Relaxed structures from a DFT study of these cases:
- an O vacancy with added NH near the interface of amorphous HfO2 on amorphous In2O3
- an O vacancy near the interface of amorphous HfO2 on amorphous In2O3

They can include metastable forms and reference structures, such as a clean host or a free molecule. Learned potentials proposed many of the starting structures, and made any amorphous part.

A periodic cell (HHf40In52NO157), relaxed in r2SCAN:
251
Lattice="11 0 0 0 11 0 0 0 26.2338" pbc="T T T"
O 10.896 9.497 0.018
Hf 7.725 8.156 0.217
O 5.852 9.488 0.243
Hf 5.53 5.524 0.318
O 9.53 7.171 0.282
O 10.994 4.586 0.397
O 3.858 6.505 0.549
In 9.845 0.241 0.626
O 1.072 0.844 0.563
In 1.783 5.731 0.639
O 7.739 0.874 0.737
O 2.719 3.705 0.992
O 2.808 9.688 1.116
In 5.733 0.366 1.376
In 0.764 2.925 1.407
In 4.348 8.329 1.466
O 3.78 1.292 1.581
O 6.48 7.242 1.668
O 8.659 9.357 1.676
O 9.904 2.003 1.867
In 10.695 8.354 1.927
In 7.929 2.878 2.037
O 5.553 4.644 2.092
O 1.483 7.294 2.122
In 2.122 0.164 2.443
O 6.088 2.048 2.62
In 4.168 3.095 2.688
O 0.995 4.793 2.885
O 8.232 4.732 3.043
O 0.182 10.216 3.079
O 5.61 10.158 3.183
O 1.372 1.974 3.279
In 7.464 9.149 3.331
O 4.235 7.508 3.432
In 6.474 5.94 3.462
In 10.131 5.362 3.635
In 2.336 6.465 3.822
O 9.955 7.477 3.752
In 10.281 1.424 3.884
O 8.235 1.972 4.068
O 3.471 4.526 4.173
In 6.317 0.944 4.539
O 7.11 7.574 4.538
O 2.673 10.554 4.469
O 4.329 2.006 4.623
O 10.392 3.424 4.711
In 1.533 3.635 4.66
In 4.215 9.046 4.886
O 7.849 10.41 4.938
In 0.784 9.622 5.064
O 2.213 8.063 5.324
O 6.397 4.988 5.413
In 8.285 3.568 5.49
O 1.214 5.606 5.574
O 10.672 0.477 5.675
O 9.209 5.491 5.702
In 8.906 7.518 5.688
In 4.764 3.707 5.809
In 3.17 0.889 6.086
O 5.083 10.694 6.138
O 6.667 2.367 6.195
O 1.8 2.568 6.414
O 10.321 8.902 6.468
In 8.944 10.577 6.648
O 4.597 7.897 6.669
In 2.589 6.716 7.02
In 10.71 4.966 7.086
In 5.986 6.3 7.15
O 4.142 5.184 7.205
O 7.522 7.867 7.234
O 9.585 3.102 7.389
In 0.292 1.586 7.503
O 4.171 2.324 7.467
O 1.86 10.902 7.5
In 5.953 1.316 7.821
In 5.718 9.272 7.899
O 7.374 10.742 8.104
O 1.542 5.029 8.151
O 10.062 6.554 8.329
O 10.079 0.092 8.366
In 0.257 9.189 8.54
In 2.933 3.587 8.574
O 7.245 5.157 8.607
O 1.699 7.703 8.618
O 4.695 10.851 8.972
In 8.2 7.148 9.154
O 5.892 7.616 9.201
O 1.423 2.169 9.31
In 8.626 3.459 9.304
In 2.626 0.326 9.486
O 6.595 2.394 9.532
O 9.466 8.85 9.73
In 0.687 6.079 9.754
O 10.389 4.364 9.882
In 8.627 10.806 9.994
O 3.981 4.46 10.097
In 5.982 4.509 10.2
O 1.205 10.049 10.27
O 9.277 1.803 10.622
In 5.615 0.81 10.764
O 3.699 1.557 10.848
O 6.644 9.984 10.945
In 0.328 2.946 11.055
O 7.786 4.27 11.275
O 7.823 7.293 11.283
In 5.614 7.968 11.261
O 1.571 4.803 11.494
O 0.408 7.238 11.453
O 3.509 7.481 11.595
O 5.668 5.853 11.847
In 1.911 8.776 11.778
In 9.599 8.269 11.865
In 3.568 5.358 12.023
O 9.016 10.327 12.083
In 8.252 2.61 12.407
O 6.626 1.264 12.504
O 0.963 1.69 12.703
In 3.192 1.764 12.839
O 10.193 3.714 12.836
In 7.617 5.789 12.846
N 2.93 10.385 12.766
H 3.883 10.025 12.893
In 0.193 5.561 12.988
O 4.286 3.575 13.141
In 7.162 10.325 13.216
In 10.547 0.072 13.251
O 5.59 8.869 13.281
O 0.135 9.077 13.312
O 9.449 6.768 13.447
O 9.241 1.596 13.981
O 7.207 3.708 14.158
O 3.949 6.002 14.224
O 1.447 4.144 14.305
Hf 0.154 2.701 14.565
O 6.503 6.33 14.596
O 0.799 6.591 14.739
O 8.684 9.268 14.698
O 3.637 1.231 14.796
Hf 5.255 4.31 14.774
In 2.311 10.494 14.78
Hf 4.838 7.906 14.898
O 6.91 0.378 15.143
O 0.511 0.593 15.101
Hf 10.471 8.125 15.116
Hf 7.957 2.258 15.576
O 9.682 3.635 15.628
Hf 2.373 5.557 15.558
O 1.291 8.912 15.667
O 4.03 9.728 15.8
O 3.572 3.915 15.973
O 6.304 8.461 16.046
Hf 4.968 0.644 16.186
O 5.923 2.628 16.218
O 9.284 6.49 16.273
O 3.383 7.218 16.369
Hf 7.284 6.814 16.535
Hf 8.104 10.096 16.495
O 9.138 0.869 16.561
O 0.903 2.476 16.599
O 5.785 5.35 16.699
O 10.102 9.419 16.884
Hf 9.455 4.697 17.301
Hf 0.105 0.774 17.357
O 1.714 5.073 17.405
Hf 2.246 8.527 17.39
O 8.069 3.22 17.465
O 6.288 10.727 17.504
O 3.719 1.139 17.663
Hf 2.585 3.126 17.654
O 7.955 8.355 17.821
O 1.559 10.435 17.846
Hf 6.272 3.98 17.994
O 0.673 7.5 18.121
O 7.718 5.593 18.274
O 4.429 3.441 18.547
O 10.633 4.436 18.826
Hf 9.938 8.629 18.82
O 8.52 10.397 18.808
O 1.533 1.674 18.945
O 10.119 1.55 19.025
Hf 6.611 9.668 19.133
O 3.207 9.044 19.159
Hf 2.962 0.152 19.369
Hf 1.238 5.823 19.395
O 5.882 7.819 19.354
O 2.166 3.894 19.642
O 3.171 6.287 19.585
O 9.105 7.188 19.926
O 4.992 10.666 19.95
Hf 0.278 2.91 20.135
O 6.163 4.465 20.086
Hf 7.18 6.396 20.238
O 10.525 9.896 20.26
Hf 8.981 0.593 20.425
Hf 4.132 3.653 20.525
Hf 4.064 7.69 20.509
O 7.234 1.784 20.592
O 0.549 7.418 20.655
O 3.712 1.688 20.774
O 7.237 10.225 21.055
O 0.328 4.905 21.196
O 1.96 10.738 21.213
O 9.619 2.47 21.337
O 8.467 5.12 21.301
Hf 5.664 0.757 21.55
O 5.509 6.668 21.521
Hf 0.88 9.091 21.744
Hf 7.478 3.475 21.829
Hf 9.936 6.521 21.849
O 1.127 2.455 21.995
O 3.235 4.706 21.977
O 7.832 7.579 22
O 2.822 8.054 22.053
O 5.407 2.837 22.155
O 9.358 0.111 22.377
O 10.04 8.514 22.649
O 4.282 10.92 22.735
Hf 2.502 1.05 22.825
Hf 8.08 9.548 22.884
Hf 1.354 4.434 23.026
O 6.491 4.777 23.195
O 0.668 6.447 23.223
Hf 10.263 1.769 23.285
Hf 6.529 6.794 23.398
O 6.811 0.311 23.501
O 8.244 2.767 23.508
Hf 4.47 4.393 23.616
O 6.19 8.825 23.637
O 0.842 0.577 23.821
O 3.021 2.814 23.816
O 1.182 9.02 23.831
O 9.218 6.276 23.905
O 10.786 3.639 24.003
O 4.607 6.425 24.009
Hf 2.652 7.298 24.025
O 2.537 5.223 24.495
Hf 5.053 10.294 24.541
Hf 10.493 7.863 24.702
O 8.603 9.012 24.805
O 3.161 0.426 24.872
O 3.548 8.912 24.911
O 9.383 1.102 25.012
Hf 7.459 1.762 25.098
In 9.416 4.724 25.309
O 6.909 6.555 25.447
O 4.991 3.895 25.52
O 5.505 1.138 25.565
O 1.297 7.361 25.619
Hf 1.806 10.085 25.563
In 3.553 2.251 25.875
O 7.869 3.573 26.174

A periodic cell (HHf40In52NO157, charge +1, net moment 1 μB), relaxed in r2SCAN:
251
Lattice="11 0 0 0 11 0 0 0 26.2338" pbc="T T T"
O 10.884 9.492 0.008
Hf 7.719 8.136 0.22
Hf 5.563 5.49 0.324
O 9.526 7.159 0.279
O 5.834 9.469 0.26
O 10.982 4.574 0.403
O 3.877 6.459 0.526
In 9.836 0.233 0.64
O 1.061 0.84 0.564
In 1.795 5.699 0.589
O 7.73 0.871 0.748
O 2.715 3.684 0.992
O 2.785 9.684 1.111
In 5.723 0.348 1.39
In 0.757 2.912 1.407
In 4.306 8.298 1.413
O 3.777 1.279 1.591
O 6.491 7.189 1.642
O 8.658 9.345 1.671
O 9.899 1.993 1.891
In 10.715 8.332 1.898
In 7.921 2.864 2.04
O 5.57 4.612 2.1
O 1.505 7.26 2.082
In 2.116 0.158 2.446
O 6.092 2.023 2.642
In 4.18 3.076 2.695
O 0.996 4.763 2.891
O 8.231 4.707 3.073
O 0.186 10.198 3.058
O 5.609 10.172 3.228
O 1.363 1.962 3.289
In 7.472 9.184 3.333
O 4.246 7.504 3.397
In 6.468 5.949 3.451
In 10.137 5.352 3.609
In 2.35 6.449 3.789
O 10.023 7.473 3.751
In 10.284 1.44 3.916
O 8.242 1.982 4.09
O 3.489 4.519 4.171
O 7.142 7.581 4.504
O 2.662 10.563 4.497
In 6.322 0.95 4.567
O 4.328 2.002 4.649
In 1.566 3.613 4.653
O 10.418 3.435 4.781
In 4.215 9.054 4.846
In 0.769 9.587 5.023
O 7.865 10.422 4.952
O 2.218 8.054 5.286
O 6.381 5.019 5.413
In 8.263 3.601 5.466
O 1.264 5.597 5.56
O 10.704 0.472 5.692
O 9.199 5.504 5.663
In 8.931 7.533 5.655
In 4.772 3.717 5.815
In 3.179 0.875 6.128
O 6.673 2.397 6.213
O 5.075 10.693 6.17
O 1.818 2.567 6.44
O 10.346 8.901 6.479
O 4.59 7.917 6.639
In 8.974 10.573 6.659
In 10.739 4.928 6.974
In 2.593 6.739 6.994
In 5.989 6.344 7.131
O 4.149 5.2 7.243
O 7.544 7.891 7.196
O 9.623 3.11 7.443
In 0.312 1.598 7.529
O 4.192 2.341 7.472
O 1.87 10.902 7.607
In 5.99 1.377 7.874
In 5.7 9.342 7.866
O 1.529 5.017 8.129
O 7.388 10.774 8.084
O 10.051 6.445 8.28
O 10.106 0.112 8.393
In 2.948 3.624 8.533
O 7.252 5.167 8.6
O 1.685 7.697 8.609
In 0.345 9.275 8.552
O 4.703 10.966 9.03
In 8.251 7.163 9.074
O 5.882 7.672 9.128
In 8.674 3.519 9.335
O 1.496 2.174 9.372
In 2.656 0.353 9.592
O 6.596 2.411 9.605
In 0.648 6.059 9.693
O 9.527 8.853 9.688
O 10.407 4.38 10.05
In 8.623 10.822 9.983
O 4.003 4.225 10.192
In 5.999 4.51 10.175
O 1.28 10.025 10.397
O 9.298 1.829 10.626
In 5.58 0.868 10.871
O 6.68 10.054 10.88
In 0.333 2.86 11.089
O 7.871 7.282 11.183
In 5.747 8.053 11.174
O 7.781 4.294 11.319
O 3.589 1.076 11.375
O 0.382 7.159 11.424
O 3.557 7.568 11.429
O 1.651 4.781 11.542
O 5.665 5.94 11.725
In 9.607 8.266 11.815
In 1.823 8.659 11.832
In 3.626 5.396 12.008
O 9.043 10.308 12.046
In 8.283 2.629 12.431
O 6.708 1.261 12.534
O 0.943 1.576 12.744
In 7.586 5.856 12.799
O 10.231 3.668 12.883
In 0.165 5.516 12.921
H 3.923 9.728 12.911
In 3.026 2.227 13.05
O 4.473 3.667 13.12
O 5.885 8.716 13.21
In 7.217 10.326 13.22
O 0.173 9.015 13.289
O 9.432 6.784 13.412
N 3.255 9.125 13.394
In 10.451 10.967 13.387
O 9.252 1.58 14.014
O 3.912 6.042 14.141
O 7.252 3.648 14.208
O 1.623 3.904 14.217
O 3.663 0.983 14.589
Hf 0.141 2.644 14.603
O 6.489 6.205 14.578
O 0.74 6.407 14.731
O 8.798 9.361 14.653
Hf 5.364 4.329 14.827
Hf 4.701 7.97 14.763
In 2.265 10.409 14.843
O 0.518 0.53 15.141
Hf 10.439 8.029 15.129
O 6.917 0.364 15.15
Hf 2.398 5.495 15.517
Hf 7.956 2.228 15.606
O 9.713 3.631 15.659
O 1.247 8.789 15.675
O 3.599 3.864 15.938
O 6.283 8.476 15.891
O 3.938 9.709 15.997
Hf 4.961 0.615 16.187
O 5.914 2.603 16.228
O 9.206 6.507 16.239
O 3.388 7.157 16.322
Hf 7.189 6.835 16.518
Hf 8.102 10.073 16.49
O 9.157 0.837 16.579
O 0.919 2.437 16.599
O 5.745 5.339 16.732
O 10.065 9.329 16.881
Hf 9.417 4.72 17.299
Hf 0.113 0.764 17.404
O 1.737 5.049 17.37
Hf 2.293 8.488 17.381
O 8.061 3.216 17.476
O 6.269 10.724 17.488
O 3.684 1.148 17.61
Hf 2.588 3.116 17.657
O 7.877 8.356 17.793
O 1.555 10.399 17.823
Hf 6.269 3.968 18.027
O 0.68 7.473 18.11
O 7.687 5.598 18.272
O 4.424 3.418 18.554
O 10.626 4.439 18.795
Hf 9.944 8.608 18.825
O 8.511 10.377 18.802
O 1.519 1.655 18.947
O 10.102 1.553 19.037
Hf 6.596 9.662 19.128
O 3.193 9.033 19.17
Hf 2.949 0.135 19.367
Hf 1.225 5.816 19.376
O 5.857 7.82 19.355
O 2.152 3.882 19.632
O 3.158 6.279 19.555
O 9.075 7.188 19.914
O 4.981 10.686 19.921
Hf 0.259 2.913 20.139
O 6.148 4.456 20.093
Hf 7.161 6.392 20.238
O 10.528 9.897 20.242
Hf 8.961 0.586 20.426
Hf 4.115 3.642 20.531
Hf 4.045 7.669 20.508
O 7.221 1.781 20.587
O 0.52 7.414 20.632
O 3.692 1.679 20.774
O 7.217 10.219 21.049
O 0.31 4.896 21.181
O 1.954 10.728 21.2
O 9.602 2.467 21.343
O 8.454 5.112 21.291
Hf 5.647 0.752 21.544
O 5.492 6.654 21.511
Hf 0.869 9.082 21.733
Hf 7.469 3.469 21.835
Hf 9.922 6.512 21.843
O 1.114 2.448 21.987
O 3.219 4.705 21.973
O 7.816 7.569 22
O 2.8 8.047 22.042
O 5.392 2.827 22.152
O 9.344 0.102 22.371
O 10.028 8.507 22.636
O 4.271 10.907 22.729
Hf 2.491 1.045 22.819
Hf 8.065 9.54 22.885
Hf 1.341 4.427 23.02
O 6.475 4.772 23.188
O 0.669 6.442 23.199
Hf 10.248 1.761 23.29
Hf 6.502 6.792 23.392
O 6.799 0.308 23.503
O 8.23 2.764 23.518
Hf 4.456 4.385 23.616
O 6.173 8.822 23.635
O 0.832 0.572 23.818
O 3.008 2.808 23.808
O 1.17 9.017 23.821
O 9.229 6.263 23.9
O 10.777 3.631 24
O 4.581 6.421 23.98
Hf 2.637 7.294 24.013
O 2.517 5.213 24.501
Hf 5.04 10.289 24.54
Hf 10.482 7.857 24.69
O 8.59 8.996 24.798
O 3.153 0.422 24.865
O 3.534 8.902 24.917
O 9.371 1.095 25.02
Hf 7.446 1.753 25.104
In 9.408 4.716 25.31
O 6.905 6.543 25.425
O 4.989 3.876 25.512
O 5.497 1.119 25.576
O 1.282 7.351 25.606
Hf 1.788 10.088 25.552
In 3.548 2.239 25.875
O 7.85 3.578 26.183

A periodic cell (HHf40In52NO157, charge +3, net moment 1 μB), relaxed in r2SCAN:
251
Lattice="11 0 0 0 11 0 0 0 26.2338" pbc="T T T"
O 10.872 9.457 0.013
Hf 7.713 8.112 0.21
Hf 5.564 5.457 0.326
O 9.519 7.146 0.309
O 5.836 9.46 0.257
O 10.963 4.531 0.45
O 1.067 0.77 0.548
In 1.829 5.601 0.506
In 9.787 0.178 0.619
O 3.87 6.417 0.565
O 7.718 0.854 0.727
O 2.7 3.623 0.978
O 2.703 9.553 1.181
In 0.745 2.787 1.256
In 5.744 0.329 1.388
In 4.355 8.28 1.389
O 3.788 1.228 1.582
O 6.47 7.189 1.644
O 8.633 9.351 1.672
O 9.892 1.94 1.856
In 10.653 8.361 1.9
In 7.931 2.867 2.028
O 5.577 4.587 2.106
O 1.47 7.202 2.088
In 2.126 0.146 2.446
O 6.111 2.005 2.636
In 4.188 3.041 2.686
O 1.079 5.07 2.857
O 8.248 4.739 3.001
O 0.195 10.206 3.058
O 1.388 2.038 3.205
O 5.611 10.168 3.24
In 6.495 5.937 3.439
O 4.256 7.533 3.397
In 7.468 9.182 3.351
In 10.125 5.394 3.563
O 10.043 7.507 3.754
In 10.312 1.462 3.881
In 2.454 6.478 3.865
O 8.274 2.026 4.094
O 3.511 4.509 4.159
O 7.175 7.563 4.505
O 2.663 10.595 4.494
In 6.349 0.971 4.564
O 4.353 2.006 4.644
O 10.477 3.496 4.624
In 1.592 3.65 4.625
In 4.234 9.095 4.839
O 7.874 10.445 4.948
In 0.779 9.612 5.029
O 2.238 8.088 5.304
O 6.417 5.011 5.402
In 8.3 3.613 5.487
O 9.248 5.509 5.646
O 1.329 5.604 5.587
O 10.716 0.511 5.67
In 8.96 7.54 5.669
In 4.8 3.719 5.813
In 3.194 0.897 6.125
O 6.701 2.399 6.22
O 5.093 10.708 6.175
O 1.827 2.588 6.405
O 10.359 8.93 6.477
O 4.615 7.922 6.616
In 8.99 10.604 6.647
In 10.785 4.977 6.986
In 2.639 6.771 7.029
In 6.023 6.35 7.106
O 4.188 5.208 7.241
O 7.564 7.905 7.192
O 9.655 3.144 7.38
In 0.344 1.615 7.516
O 4.203 2.347 7.47
O 1.889 10.916 7.602
In 5.726 9.346 7.836
In 6.001 1.38 7.871
O 1.571 5.056 8.148
O 7.414 10.779 8.108
O 10.076 6.5 8.268
O 10.133 0.133 8.377
In 2.981 3.65 8.532
In 0.352 9.288 8.549
O 7.277 5.184 8.596
O 1.716 7.735 8.634
O 4.74 10.961 9.035
In 8.26 7.18 9.082
O 5.901 7.674 9.1
In 8.685 3.529 9.296
O 1.53 2.193 9.356
In 2.68 0.362 9.58
O 6.618 2.421 9.593
In 0.665 6.089 9.698
O 9.53 8.87 9.69
O 10.422 4.395 9.986
In 8.658 10.849 9.963
O 4.026 4.229 10.205
In 6.017 4.524 10.173
O 1.281 10.061 10.415
O 9.323 1.853 10.596
In 5.606 0.872 10.862
O 6.66 10.02 11.001
In 0.365 2.91 11.055
In 5.728 8.033 11.13
O 7.842 7.324 11.217
O 7.804 4.33 11.295
O 3.615 1.028 11.378
O 0.384 7.181 11.425
O 1.651 4.808 11.53
O 3.583 7.584 11.466
O 5.67 5.959 11.744
In 9.608 8.282 11.818
In 1.849 8.666 11.802
In 3.627 5.405 12.011
O 9.088 10.347 12.013
In 8.319 2.669 12.404
O 6.733 1.322 12.512
O 0.981 1.619 12.701
In 7.594 5.836 12.822
O 10.246 3.681 12.859
In 0.172 5.534 12.922
In 3.062 2.192 13.037
H 4.883 9.63 13.013
O 4.468 3.662 13.112
In 10.57 0.037 13.25
In 7.322 10.436 13.231
O 0.175 9.043 13.277
O 5.604 9.039 13.286
O 9.433 6.789 13.405
N 3.099 8.828 13.619
O 9.26 1.572 13.978
O 7.264 3.73 14.198
O 1.609 3.913 14.221
O 3.887 5.989 14.192
O 6.426 6.311 14.546
O 3.697 0.915 14.552
Hf 0.136 2.65 14.6
O 8.72 9.319 14.629
O 0.73 6.417 14.733
Hf 5.338 4.338 14.823
In 2.263 10.426 14.942
Hf 4.64 7.859 14.953
O 6.922 0.389 15.143
O 0.516 0.541 15.095
Hf 10.427 8.044 15.104
Hf 2.35 5.451 15.532
Hf 7.963 2.252 15.582
O 9.714 3.636 15.648
O 1.246 8.767 15.685
O 3.586 3.841 15.944
O 6.278 8.482 15.922
O 3.926 9.686 16.05
Hf 4.974 0.621 16.194
O 5.915 2.612 16.2
O 9.221 6.504 16.227
O 3.362 7.117 16.397
Hf 7.224 6.842 16.514
Hf 8.092 10.082 16.479
O 9.151 0.851 16.558
O 0.91 2.425 16.594
O 5.76 5.355 16.704
O 10.051 9.33 16.848
Hf 9.426 4.717 17.305
Hf 0.09 0.768 17.406
O 1.701 5.025 17.382
Hf 2.248 8.475 17.434
O 8.057 3.222 17.458
O 6.274 10.732 17.481
O 3.674 1.149 17.596
Hf 2.581 3.098 17.672
O 7.88 8.353 17.796
O 1.546 10.399 17.801
Hf 6.267 3.978 18.015
O 0.644 7.462 18.139
O 7.692 5.602 18.262
O 4.424 3.423 18.548
O 10.611 4.423 18.816
Hf 9.909 8.605 18.811
O 8.507 10.377 18.789
O 1.511 1.643 18.947
O 10.094 1.542 19.037
Hf 6.588 9.657 19.126
O 3.166 9.028 19.196
Hf 2.943 0.13 19.374
Hf 1.213 5.796 19.402
O 5.854 7.817 19.366
O 2.151 3.868 19.645
O 3.145 6.276 19.555
O 9.081 7.179 19.919
O 4.976 10.682 19.908
Hf 0.254 2.896 20.148
O 6.154 4.448 20.081
Hf 7.164 6.383 20.242
O 10.521 9.868 20.237
Hf 8.955 0.569 20.428
Hf 4.117 3.635 20.529
Hf 4.043 7.653 20.519
O 7.221 1.764 20.591
O 0.537 7.379 20.674
O 3.692 1.669 20.767
O 7.215 10.198 21.044
O 0.305 4.869 21.2
O 1.948 10.716 21.198
O 9.6 2.445 21.348
O 8.454 5.099 21.291
Hf 5.643 0.742 21.539
O 5.49 6.631 21.515
Hf 0.863 9.065 21.738
Hf 7.475 3.454 21.833
Hf 9.922 6.494 21.854
O 1.11 2.425 21.997
O 3.218 4.687 21.987
O 7.819 7.547 22.009
O 5.393 2.816 22.148
O 2.807 8.034 22.059
O 9.344 0.077 22.37
O 10.031 8.483 22.65
O 4.268 10.889 22.726
Hf 2.484 1.017 22.822
Hf 8.065 9.518 22.884
Hf 1.341 4.397 23.028
O 6.48 4.749 23.196
O 0.668 6.408 23.229
Hf 10.252 1.732 23.287
Hf 6.497 6.768 23.394
O 6.797 0.289 23.496
O 8.243 2.758 23.52
Hf 4.467 4.353 23.615
O 6.174 8.798 23.64
O 0.828 0.533 23.814
O 3.018 2.773 23.812
O 1.173 8.978 23.837
O 9.23 6.235 23.919
O 10.799 3.591 24.036
O 4.577 6.389 23.991
Hf 2.64 7.268 24.017
O 2.512 5.179 24.528
Hf 5.039 10.267 24.528
Hf 10.483 7.821 24.7
O 8.592 8.973 24.803
O 3.147 0.371 24.88
O 9.368 1.075 25.014
O 3.541 8.862 24.951
Hf 7.441 1.735 25.087
In 9.403 4.67 25.306
O 6.899 6.523 25.432
O 4.989 3.848 25.517
O 5.494 1.096 25.564
O 1.288 7.32 25.636
Hf 1.79 10.029 25.563
In 3.578 2.196 25.86
O 7.838 3.559 26.18

A periodic cell (HHf40In52NO157, charge +3, net moment 1 μB), relaxed in r2SCAN:
251
Lattice="11 0 0 0 11 0 0 0 26.2338" pbc="T T T"
O 10.874 9.463 0.019
Hf 7.715 8.12 0.212
Hf 5.55 5.47 0.322
O 9.518 7.157 0.318
O 5.832 9.469 0.263
O 1.067 0.774 0.548
O 10.951 4.537 0.461
In 1.819 5.609 0.519
In 9.781 0.182 0.61
O 3.858 6.43 0.572
O 7.714 0.86 0.723
O 2.694 3.631 0.981
O 2.699 9.554 1.183
In 0.743 2.788 1.254
In 5.739 0.339 1.385
In 4.356 8.29 1.398
O 3.783 1.234 1.58
O 6.468 7.207 1.652
O 8.633 9.369 1.67
O 9.892 1.942 1.846
In 10.65 8.38 1.91
In 7.931 2.868 2.022
O 5.561 4.606 2.104
O 1.468 7.226 2.101
In 2.124 0.149 2.445
O 6.104 2.021 2.624
In 4.179 3.053 2.68
O 1.075 5.089 2.86
O 8.221 4.723 3.052
O 0.198 10.214 3.086
O 1.387 2.043 3.209
O 5.61 10.18 3.245
In 7.467 9.185 3.346
In 6.465 5.956 3.444
O 4.259 7.533 3.408
In 10.114 5.401 3.554
O 9.992 7.506 3.733
In 10.311 1.45 3.869
In 2.446 6.49 3.876
O 8.274 2.008 4.077
O 3.499 4.517 4.165
In 6.352 0.978 4.547
O 7.142 7.582 4.518
O 2.683 10.592 4.48
O 4.355 2.017 4.63
O 10.462 3.498 4.603
In 1.575 3.661 4.627
In 4.247 9.095 4.856
O 7.863 10.439 4.955
In 0.802 9.642 5.071
O 2.242 8.094 5.32
In 8.296 3.63 5.442
O 6.403 5.035 5.406
O 1.317 5.611 5.597
O 10.698 0.515 5.671
O 9.252 5.519 5.654
In 8.936 7.546 5.659
In 4.795 3.736 5.805
In 3.19 0.915 6.091
O 6.698 2.424 6.186
O 5.092 10.724 6.204
O 1.81 2.588 6.405
O 10.347 8.92 6.476
O 4.619 7.934 6.638
In 8.981 10.605 6.651
In 10.774 4.981 7.003
In 2.637 6.764 7.039
In 6.021 6.355 7.119
O 7.565 7.904 7.213
O 4.189 5.212 7.261
O 4.2 2.353 7.443
O 9.652 3.14 7.375
In 0.325 1.611 7.508
O 1.866 10.885 7.509
In 6.001 1.386 7.821
In 5.746 9.347 7.86
O 7.398 10.793 8.095
O 1.575 5.034 8.151
O 10.07 6.47 8.328
O 10.13 0.117 8.384
In 2.981 3.63 8.537
In 0.303 9.226 8.544
O 7.275 5.185 8.597
O 1.696 7.704 8.637
O 4.699 0.024 9.064
In 8.246 7.174 9.108
O 5.891 7.694 9.139
In 8.696 3.52 9.304
O 1.567 2.131 9.373
In 2.649 0.294 9.47
O 6.612 2.429 9.554
In 0.677 6.029 9.728
O 9.52 8.866 9.711
O 10.477 4.299 9.976
In 8.652 10.833 9.993
O 4.038 4.107 10.236
In 6.017 4.527 10.165
O 1.312 10.022 10.365
O 9.293 1.833 10.61
In 5.653 0.914 10.813
O 6.671 10.07 10.885
In 0.351 2.812 11.101
O 7.845 7.315 11.222
In 5.699 8.063 11.182
O 7.81 4.315 11.291
O 0.349 7.143 11.427
O 3.527 7.53 11.403
O 3.597 0.944 11.531
O 1.663 4.776 11.558
O 5.669 5.944 11.72
In 9.594 8.276 11.845
In 1.815 8.631 11.787
In 3.639 5.4 12
H 3.553 0.162 12.105
O 9.017 10.32 12.065
In 8.295 2.653 12.42
O 6.685 1.318 12.517
O 0.991 1.613 12.775
In 7.591 5.848 12.808
O 10.231 3.673 12.872
In 0.172 5.514 12.938
O 4.499 3.67 13.109
O 5.727 8.821 13.195
In 7.148 10.362 13.187
In 2.94 2.397 13.252
O 0.201 8.998 13.281
O 9.434 6.782 13.437
N 3.183 8.92 13.486
In 10.305 10.857 13.58
O 9.239 1.604 14.014
O 7.262 3.684 14.205
O 1.6 3.917 14.246
O 3.922 6.018 14.16
O 3.662 0.96 14.559
Hf 0.102 2.633 14.608
O 6.469 6.252 14.573
O 8.842 9.402 14.626
Hf 5.375 4.345 14.83
O 0.745 6.386 14.759
Hf 4.735 7.937 14.793
In 2.27 10.412 14.851
O 6.917 0.362 15.133
Hf 10.452 7.987 15.146
O 0.518 0.532 15.158
Hf 2.414 5.504 15.549
Hf 7.946 2.233 15.614
O 9.692 3.632 15.666
O 1.257 8.784 15.669
O 3.593 3.84 15.915
O 6.369 8.505 15.859
O 3.962 9.704 15.974
Hf 4.967 0.605 16.184
O 5.914 2.604 16.216
O 9.205 6.493 16.251
O 3.405 7.159 16.35
Hf 7.205 6.834 16.537
Hf 8.09 10.056 16.491
O 9.158 0.825 16.561
O 0.909 2.444 16.598
O 5.755 5.338 16.729
O 10.047 9.277 16.869
Hf 9.41 4.704 17.323
Hf 0.113 0.771 17.416
O 1.767 5.043 17.396
Hf 2.286 8.482 17.399
O 8.055 3.197 17.493
O 6.272 10.722 17.484
O 3.679 1.138 17.597
Hf 2.587 3.101 17.665
O 7.866 8.341 17.82
O 1.55 10.392 17.819
Hf 6.267 3.962 18.035
O 0.683 7.462 18.121
O 7.688 5.587 18.283
O 4.421 3.412 18.554
O 10.637 4.43 18.802
Hf 9.936 8.595 18.831
O 8.515 10.37 18.791
O 1.518 1.647 18.943
O 10.098 1.549 19.039
Hf 6.593 9.656 19.134
O 3.192 9.021 19.177
Hf 2.95 0.126 19.37
Hf 1.235 5.804 19.394
O 5.855 7.816 19.375
O 2.152 3.865 19.648
O 3.168 6.256 19.587
O 9.084 7.171 19.926
O 4.979 10.683 19.916
Hf 0.258 2.902 20.147
O 6.145 4.448 20.098
Hf 7.162 6.384 20.25
O 10.525 9.88 20.248
Hf 8.96 0.572 20.426
Hf 4.11 3.639 20.533
Hf 4.047 7.66 20.525
O 7.222 1.768 20.593
O 0.531 7.397 20.653
O 3.692 1.671 20.775
O 7.219 10.202 21.049
O 0.308 4.878 21.197
O 1.956 10.712 21.198
O 9.603 2.451 21.349
O 8.454 5.1 21.299
Hf 5.644 0.746 21.541
O 5.491 6.64 21.529
Hf 0.866 9.069 21.744
Hf 7.473 3.456 21.837
Hf 9.926 6.496 21.851
O 1.112 2.43 21.997
O 3.218 4.69 21.997
O 7.821 7.55 22.014
O 2.805 8.037 22.065
O 5.392 2.817 22.158
O 9.343 0.083 22.371
O 10.033 8.486 22.653
O 4.271 10.889 22.729
Hf 2.488 1.02 22.818
Hf 8.068 9.522 22.886
Hf 1.343 4.403 23.027
O 6.481 4.752 23.204
O 0.672 6.415 23.222
Hf 10.255 1.736 23.283
Hf 6.499 6.772 23.4
O 6.8 0.293 23.5
O 8.249 2.768 23.524
Hf 4.469 4.353 23.619
O 6.178 8.802 23.648
O 0.83 0.533 23.807
O 3.019 2.775 23.816
O 1.171 8.979 23.844
O 9.234 6.238 23.923
O 10.805 3.592 24.041
O 4.581 6.388 24.01
Hf 2.64 7.268 24.023
O 2.508 5.181 24.533
Hf 5.039 10.271 24.531
Hf 10.481 7.824 24.704
O 8.595 8.981 24.807
O 3.146 0.374 24.88
O 9.367 1.079 25.01
O 3.54 8.866 24.954
Hf 7.439 1.737 25.083
In 9.402 4.665 25.3
O 6.9 6.529 25.441
O 4.984 3.853 25.525
O 5.491 1.103 25.561
O 1.282 7.317 25.639
Hf 1.791 10.034 25.562
In 3.573 2.2 25.859
O 7.838 3.563 26.182
